Relaxed crystal structures

CrGe2 (P6222), relaxed in PBEsol:
{"group": "P6_222", "cell": {"a": 4.621, "c": 6.553}, "sites": [["Cr", "3c", 0.5, 0, 0], ["Ge", "6i", 0.1685, 0.337, 0]]}

MoGe2 (P6222), relaxed in PBEsol:
{"group": "P6_222", "cell": {"a": 4.78, "c": 6.748}, "sites": [["Mo", "3c", 0.5, 0, 0], ["Ge", "6i", 0.1666, 0.3332, 0]]}
